Relaxed crystal structures

Hf3TaIn2B6 (P3m1), relaxed in r2SCAN:
{"group": "P3m1", "cell": {"a": 3.158, "c": 17.856}, "sites": [["Hf", "1a", 0, 0, 0], ["B", "1b", "1/3", "2/3", 0.0913], ["B", "1c", "2/3", "1/3", 0.0917], ["Ta", "1a", 0, 0, 0.1837], ["B", "1b", "1/3", "2/3", 0.2749], ["B", "1c", "2/3", "1/3", 0.2749], ["Hf", "1a", 0, 0, 0.3706], ["B", "1b", "1/3", "2/3", 0.4686], ["B", "1c", "2/3", "1/3", 0.4691], ["Hf", "1a", 0, 0, 0.5628], ["In", "1b", "1/3", "2/3", 0.7039], ["In", "1c", "2/3", "1/3", 0.8591]]}

Hf3TaCd2B6 (P3m1), relaxed in r2SCAN:
{"group": "P3m1", "cell": {"a": 3.143, "c": 17.552}, "sites": [["Hf", "1a", 0, 0, 0], ["B", "1b", "1/3", "2/3", 0.093], ["B", "1c", "2/3", "1/3", 0.0934], ["Ta", "1a", 0, 0, 0.187], ["B", "1b", "1/3", "2/3", 0.2804], ["B", "1c", "2/3", "1/3", 0.2803], ["Hf", "1a", 0, 0, 0.378], ["B", "1b", "1/3", "2/3", 0.4778], ["B", "1c", "2/3", "1/3", 0.4783], ["Hf", "1a", 0, 0, 0.5737], ["Cd", "1b", "1/3", "2/3", 0.7166], ["Cd", "1c", "2/3", "1/3", 0.8573]]}

Hf3TaSn2B6 (P3m1), relaxed in r2SCAN:
{"group": "P3m1", "cell": {"a": 3.167, "c": 17.8}, "sites": [["Hf", "1a", 0, 0, 0], ["B", "1b", "1/3", "2/3", 0.0924], ["B", "1c", "2/3", "1/3", 0.0927], ["Ta", "1a", 0, 0, 0.1849], ["B", "1b", "1/3", "2/3", 0.2764], ["B", "1c", "2/3", "1/3", 0.2762], ["Hf", "1a", 0, 0, 0.3719], ["B", "1b", "1/3", "2/3", 0.4708], ["B", "1c", "2/3", "1/3", 0.4702], ["Hf", "1a", 0, 0, 0.5647], ["Sn", "1c", "2/3", "1/3", 0.7002], ["Sn", "1c", "2/3", "1/3", 0.8646]]}

Hf3TaPb2B6 (P3m1), relaxed in r2SCAN:
{"group": "P3m1", "cell": {"a": 3.18, "c": 19.15}, "sites": [["Hf", "1a", 0, 0, 0], ["B", "1b", "1/3", "2/3", 0.0843], ["B", "1c", "2/3", "1/3", 0.0848], ["Ta", "1a", 0, 0, 0.1697], ["B", "1b", "1/3", "2/3", 0.2549], ["B", "1c", "2/3", "1/3", 0.2548], ["Hf", "1a", 0, 0, 0.3438], ["B", "1b", "1/3", "2/3", 0.4353], ["B", "1c", "2/3", "1/3", 0.4347], ["Hf", "1a", 0, 0, 0.5216], ["Pb", "1c", "2/3", "1/3", 0.6623], ["Pb", "1c", "2/3", "1/3", 0.8593]]}

Hf3TaTl2B6 (P3m1), relaxed in r2SCAN:
{"group": "P3m1", "cell": {"a": 3.172, "c": 18.092}, "sites": [["Hf", "1a", 0, 0, 0], ["B", "1b", "1/3", "2/3", 0.0894], ["B", "1c", "2/3", "1/3", 0.0899], ["Ta", "1a", 0, 0, 0.1803], ["B", "1b", "1/3", "2/3", 0.2702], ["B", "1c", "2/3", "1/3", 0.27], ["Hf", "1a", 0, 0, 0.3642], ["B", "1b", "1/3", "2/3", 0.4613], ["B", "1c", "2/3", "1/3", 0.4607], ["Hf", "1a", 0, 0, 0.5532], ["Tl", "1c", "2/3", "1/3", 0.6946], ["Tl", "1c", "2/3", "1/3", 0.8588]]}

Hf6Ta2PbSnB14 (P3m1), relaxed in r2SCAN:
{"group": "P3m1", "cell": {"a": 3.149, "c": 32.17}, "sites": [["Hf", "1a", 0, 0, 0], ["B", "1b", "1/3", "2/3", 0.0511], ["B", "1c", "2/3", "1/3", 0.0513], ["Ta", "1a", 0, 0, 0.1024], ["B", "1b", "1/3", "2/3", 0.1531], ["B", "1c", "2/3", "1/3", 0.153], ["Hf", "1a", 0, 0, 0.2062], ["B", "1b", "1/3", "2/3", 0.2606], ["B", "1c", "2/3", "1/3", 0.2605], ["Hf", "1a", 0, 0, 0.3144], ["B", "1b", "1/3", "2/3", 0.3684], ["B", "1c", "2/3", "1/3", 0.3685], ["Hf", "1a", 0, 0, 0.4225], ["B", "1b", "1/3", "2/3", 0.4763], ["B", "1c", "2/3", "1/3", 0.4764], ["Hf", "1a", 0, 0, 0.5307], ["B", "1b", "1/3", "2/3", 0.5838], ["B", "1c", "2/3", "1/3", 0.5839], ["Ta", "1a", 0, 0, 0.6346], ["B", "1b", "1/3", "2/3", 0.6858], ["B", "1c", "2/3", "1/3", 0.6858], ["Hf", "1a", 0, 0, 0.7368], ["Pb", "1c", "2/3", "1/3", 0.8195], ["Sn", "1c", "2/3", "1/3", 0.9219]]}

Hf4Ta2InPbB8 (P3m1), relaxed in r2SCAN:
{"group": "P3m1", "cell": {"a": 3.145, "c": 24.134}, "sites": [["Hf", "1a", 0, 0, 0], ["B", "1b", "1/3", "2/3", 0.0698], ["B", "1c", "2/3", "1/3", 0.0707], ["Hf", "1a", 0, 0, 0.1428], ["B", "1b", "1/3", "2/3", 0.2142], ["B", "1c", "2/3", "1/3", 0.2159], ["Ta", "1a", 0, 0, 0.2807], ["Ta", "1b", "1/3", "2/3", 0.3821], ["B", "1a", 0, 0, 0.4487], ["B", "1c", "2/3", "1/3", 0.447], ["Hf", "1b", "1/3", "2/3", 0.5201], ["B", "1a", 0, 0, 0.5929], ["B", "1c", "2/3", "1/3", 0.5921], ["Hf", "1b", "1/3", "2/3", 0.6626], ["Pb", "1c", "2/3", "1/3", 0.7702], ["In", "1c", "2/3", "1/3", 0.8972]]}

Hf4Ta2InPbB8 (P3m1), relaxed in r2SCAN:
{"group": "P3m1", "cell": {"a": 3.147, "c": 24.405}, "sites": [["Hf", "1a", 0, 0, 0], ["B", "1b", "1/3", "2/3", 0.0691], ["B", "1c", "2/3", "1/3", 0.0696], ["Hf", "1a", 0, 0, 0.1408], ["B", "1b", "1/3", "2/3", 0.2123], ["B", "1c", "2/3", "1/3", 0.2123], ["Ta", "1a", 0, 0, 0.2779], ["Ta", "1a", 0, 0, 0.3882], ["B", "1b", "1/3", "2/3", 0.4539], ["B", "1c", "2/3", "1/3", 0.4538], ["Hf", "1a", 0, 0, 0.5255], ["B", "1b", "1/3", "2/3", 0.597], ["B", "1c", "2/3", "1/3", 0.5966], ["Hf", "1a", 0, 0, 0.6661], ["Pb", "1c", "2/3", "1/3", 0.7725], ["In", "1c", "2/3", "1/3", 0.8981]]}

Hf4Ta2TlPbB8 (P3m1), relaxed in r2SCAN:
{"group": "P3m1", "cell": {"a": 3.148, "c": 24.321}, "sites": [["Hf", "1a", 0, 0, 0], ["B", "1b", "1/3", "2/3", 0.069], ["B", "1c", "2/3", "1/3", 0.0696], ["Hf", "1a", 0, 0, 0.1412], ["B", "1b", "1/3", "2/3", 0.212], ["B", "1c", "2/3", "1/3", 0.2137], ["Ta", "1a", 0, 0, 0.2779], ["Ta", "1b", "1/3", "2/3", 0.3784], ["B", "1a", 0, 0, 0.4444], ["B", "1c", "2/3", "1/3", 0.4427], ["Hf", "1b", "1/3", "2/3", 0.5153], ["B", "1a", 0, 0, 0.5874], ["B", "1c", "2/3", "1/3", 0.5867], ["Hf", "1b", "1/3", "2/3", 0.6564], ["Pb", "1c", "2/3", "1/3", 0.7644], ["Tl", "1c", "2/3", "1/3", 0.8952]]}

Hf5Ta2TlPbB10 (P3m1), relaxed in r2SCAN:
{"group": "P3m1", "cell": {"a": 3.146, "c": 27.881}, "sites": [["Hf", "1a", 0, 0, 0], ["B", "1b", "1/3", "2/3", 0.0599], ["B", "1c", "2/3", "1/3", 0.0601], ["Hf", "1a", 0, 0, 0.1224], ["B", "1b", "1/3", "2/3", 0.1849], ["B", "1c", "2/3", "1/3", 0.1852], ["Hf", "1a", 0, 0, 0.2476], ["B", "1b", "1/3", "2/3", 0.3093], ["B", "1c", "2/3", "1/3", 0.3106], ["Ta", "1a", 0, 0, 0.3665], ["Ta", "1b", "1/3", "2/3", 0.4543], ["B", "1a", 0, 0, 0.5119], ["B", "1c", "2/3", "1/3", 0.5104], ["Hf", "1b", "1/3", "2/3", 0.5738], ["B", "1a", 0, 0, 0.6366], ["B", "1c", "2/3", "1/3", 0.636], ["Hf", "1b", "1/3", "2/3", 0.6968], ["Pb", "1c", "2/3", "1/3", 0.7917], ["Tl", "1c", "2/3", "1/3", 0.9077]]}

Hf4Ta2TlPbB8 (Pmm2), relaxed in r2SCAN:
{"group": "Pmm2", "cell": {"a": 3.139, "b": 3.372, "c": 20.228}, "sites": [["Hf", "1a", 0, 0, 0], ["B", "1d", 0.5, 0.5, 0.0454], ["B", "1b", 0, 0.5, 0.0886], ["Hf", "1c", 0.5, 0, 0.1347], ["B", "1b", 0, 0.5, 0.1813], ["B", "1d", 0.5, 0.5, 0.2284], ["Ta", "1a", 0, 0, 0.265], ["Ta", "1d", 0.5, 0.5, 0.3549], ["B", "1a", 0, 0, 0.3916], ["B", "1c", 0.5, 0, 0.4386], ["Hf", "1b", 0, 0.5, 0.4855], ["B", "1c", 0.5, 0, 0.5316], ["B", "1a", 0, 0, 0.5744], ["Hf", "1d", 0.5, 0.5, 0.6206], ["Pb", "1a", 0, 0, 0.7389], ["Tl", "1d", 0.5, 0.5, 0.8872]]}

Hf4Ta2TlPbB8 (Imm2), relaxed in r2SCAN:
{"group": "Imm2", "cell": {"a": 3.138, "b": 3.36, "c": 40.563}, "sites": [["Hf", "2a", 0, 0, 0], ["B", "2a", 0, 0, 0.5236], ["B", "2b", 0, 0.5, 0.0448], ["Hf", "2b", 0, 0.5, 0.5679], ["B", "2b", 0, 0.5, 0.0912], ["B", "2a", 0, 0, 0.6147], ["Ta", "2a", 0, 0, 0.1332], ["Ta", "2a", 0, 0, 0.6779], ["B", "2a", 0, 0, 0.1964], ["B", "2b", 0, 0.5, 0.7198], ["Hf", "2b", 0, 0.5, 0.2432], ["B", "2b", 0, 0.5, 0.7662], ["B", "2a", 0, 0, 0.2875], ["Hf", "2a", 0, 0, 0.8112], ["Pb", "2a", 0, 0, 0.3686], ["Tl", "2a", 0, 0, 0.4437]]}

Hf2TaPbB4 (Immm), relaxed in r2SCAN:
{"group": "Immm", "cell": {"a": 3.15, "b": 3.375, "c": 40.521}, "sites": [["Pb", "4i", 0, 0, 0.0391], ["Hf", "4i", 0, 0, 0.4048], ["B", "4i", 0, 0, 0.1181], ["B", "4j", 0.5, 0, 0.1396], ["Hf", "4j", 0.5, 0, 0.3375], ["B", "4j", 0.5, 0, 0.1858], ["B", "4i", 0, 0, 0.2094], ["Ta", "4i", 0, 0, 0.2723]]}

Hf4Ta2PbB8Bi (Imm2), relaxed in r2SCAN:
{"group": "Imm2", "cell": {"a": 3.14, "b": 3.363, "c": 42.259}, "sites": [["Hf", "2a", 0, 0, 0], ["B", "2a", 0, 0, 0.5228], ["B", "2b", 0, 0.5, 0.0431], ["Hf", "2b", 0, 0.5, 0.5652], ["B", "2b", 0, 0.5, 0.0877], ["B", "2a", 0, 0, 0.6101], ["Ta", "2a", 0, 0, 0.1279], ["Ta", "2a", 0, 0, 0.6709], ["B", "2a", 0, 0, 0.1884], ["B", "2b", 0, 0.5, 0.7109], ["Hf", "2b", 0, 0.5, 0.2335], ["B", "2b", 0, 0.5, 0.7555], ["B", "2a", 0, 0, 0.2759], ["Hf", "2a", 0, 0, 0.7979], ["Pb", "2a", 0, 0, 0.3549], ["Bi", "2a", 0, 0, 0.4431]]}

Hf4Ta2TlB8Bi (Imm2), relaxed in PBEsol:
{"group": "Imm2", "cell": {"a": 3.134, "b": 3.347, "c": 40.322}, "sites": [["Hf", "2a", 0, 0, 0], ["B", "2a", 0, 0, 0.5232], ["B", "2b", 0, 0.5, 0.0446], ["Hf", "2b", 0, 0.5, 0.5676], ["B", "2b", 0, 0.5, 0.0908], ["B", "2a", 0, 0, 0.6145], ["Ta", "2a", 0, 0, 0.1329], ["Ta", "2a", 0, 0, 0.6775], ["B", "2a", 0, 0, 0.196], ["B", "2b", 0, 0.5, 0.7196], ["Hf", "2b", 0, 0.5, 0.2429], ["B", "2b", 0, 0.5, 0.7659], ["B", "2a", 0, 0, 0.2872], ["Hf", "2a", 0, 0, 0.8109], ["Bi", "2a", 0, 0, 0.3684], ["Tl", "2a", 0, 0, 0.4467]]}

Hf4Ta2TlB8Bi (Imm2), relaxed in r2SCAN:
{"group": "Imm2", "cell": {"a": 3.144, "b": 3.371, "c": 40.664}, "sites": [["Hf", "2a", 0, 0, 0], ["B", "2a", 0, 0, 0.523], ["B", "2b", 0, 0.5, 0.0443], ["Hf", "2b", 0, 0.5, 0.5672], ["B", "2b", 0, 0.5, 0.0904], ["B", "2a", 0, 0, 0.6139], ["Ta", "2a", 0, 0, 0.1322], ["Ta", "2a", 0, 0, 0.6767], ["B", "2a", 0, 0, 0.1951], ["B", "2b", 0, 0.5, 0.7185], ["Hf", "2b", 0, 0.5, 0.2417], ["B", "2b", 0, 0.5, 0.7647], ["B", "2a", 0, 0, 0.2859], ["Hf", "2a", 0, 0, 0.8095], ["Bi", "2a", 0, 0, 0.3677], ["Tl", "2a", 0, 0, 0.4465]]}

Hf4Ta2TlB8Bi (C2/c), relaxed in r2SCAN:
{"group": "C2/c", "cell": {"a": 4.613, "b": 40.564, "c": 6.296, "beta": 133.03}, "sites": [["Tl", "4e", 0, 0.0376, 0.25], ["Bi", "4e", 0, 0.9597, 0.25], ["Hf", "4e", 0, 0.4048, 0.25], ["Hf", "4e", 0, 0.5952, 0.25], ["B", "4e", 0, 0.1179, 0.25], ["B", "4e", 0, 0.8814, 0.25], ["B", "8f", 0, 0.1397, 0.5001], ["Hf", "8f", 0, 0.3374, 0.5], ["B", "8f", 0, 0.1858, 0.4999], ["B", "4e", 0, 0.2094, 0.25], ["B", "4e", 0, 0.7907, 0.25], ["Ta", "4e", 0, 0.2723, 0.25], ["Ta", "4e", 0, 0.7277, 0.25]]}

Hf4Ta2TlB8Bi (C2/c), relaxed in r2SCAN:
{"group": "C2/c", "cell": {"a": 4.587, "b": 43.84, "c": 6.256, "beta": 133}, "sites": [["Tl", "4e", 0, 0.0283, 0.25], ["Bi", "4e", 0, 0.9434, 0.25], ["Hf", "4e", 0, 0.3939, 0.25], ["Hf", "4e", 0, 0.6061, 0.25], ["B", "4e", 0, 0.1267, 0.25], ["B", "4e", 0, 0.8713, 0.25], ["B", "8f", 0, 0.1474, 0.4999], ["Hf", "8f", -0.0012, 0.3312, 0.4994], ["B", "8f", -0.0002, 0.1905, 0.4992], ["B", "4e", 0, 0.2122, 0.25], ["B", "4e", 0, 0.788, 0.25], ["Ta", "4e", 0, 0.2708, 0.25], ["Ta", "4e", 0, 0.7293, 0.25]]}
